Sr4Cu4Sc3AlN4 (I4mm)

Sr4Cu4Sc3AlN4 was modelled from SrCuGaN (P4/nmm; itself a constructed crystal) by replacing Ga by Al, then replacing 75% of the Al by Sc in an ordered pattern.

r2SCAN: meta-GGA DFT (our DFT code), gave the structure
HSE06: hybrid DFT (our DFT code), relaxed for itself
PBEsol: plane-wave DFT (our DFT code), relaxed for itself

Computing times, on virtual CPUs of a shared AMD EPYC server
Method | k-points | One run
r2SCAN (our DFT code) | 6×6×6 | 2.9 min on 1 CPU
r2SCAN (VASP) | 6×6×6 | not given
PBEsol (our DFT code) | 6×6×6 | 1.9 min on 1 CPU
r2SCAN+D3(BJ)-ATM+SOC (our DFT code) | 6×6×6 | 2.7 min on 4 CPUs
HSE06 (our DFT code) | 6×6×6 | 67 s on 16 CPUs
One run is the wall time to compute the 16-atom cell from scratch, at fixed geometry with those k-points, plus any analysis of its bands, orbitals and charges, which differs between methods.

HSE06 tends to make a metal's bands too wide and its moments too large, so a GGA is often nearer to measurement. The density of states is a broadened average over interpolated bands, and can be 20% or more from the value at the Fermi level itself.

data_Sr4Cu4Sc3AlN4
_symmetry_space_group_name_H-M 'I4mm'
_symmetry_Int_Tables_number 107
_cell_length_a 5.488
_cell_length_b 5.488
_cell_length_c 20.386
_cell_angle_alpha 90
_cell_angle_beta 90
_cell_angle_gamma 90
loop_
_atom_site_label
_atom_site_fract_x
_atom_site_fract_y
_atom_site_fract_z
N1 0 0.5 0.0688
N2 0 0 0.4319
N3 0 0 0.9247
Cu1 0.222 0.222 0.2555
Sc1 0 0.5 0.1634
Al1 0 0 0.344
Sc2 0 0 0.8296
Sr1 0 0.5 0.4367
Sr2 0 0 0.5553
Sr3 0 0 0.0546

Method | Formation energy (eV/atom) | Volume per atom (Å³) | Bulk modulus (GPa) | Density of states within 0.4 eV of E_F (states/eV per atom)
r2SCAN | −0.570 | 19.19 | n/a | 0.27
HSE06 | −0.471 | 19.41 | n/a | 0.21
PBEsol | −0.500 | 18.60 | 69 | 0.31

It has no band gap in r2SCAN. It has none in HSE06 either.

At 0 K, PBEsol finds no imaginary vibration at the zone centre, though the machine-learned potential SevenNet-0 finds it unstable, with imaginary vibration in a supercell of 64 atoms (down to 45i cm⁻¹). Its r2SCAN energy of mixing from SrCuAlN and SrCuScN in the P4/nmm structure is −4 meV/atom.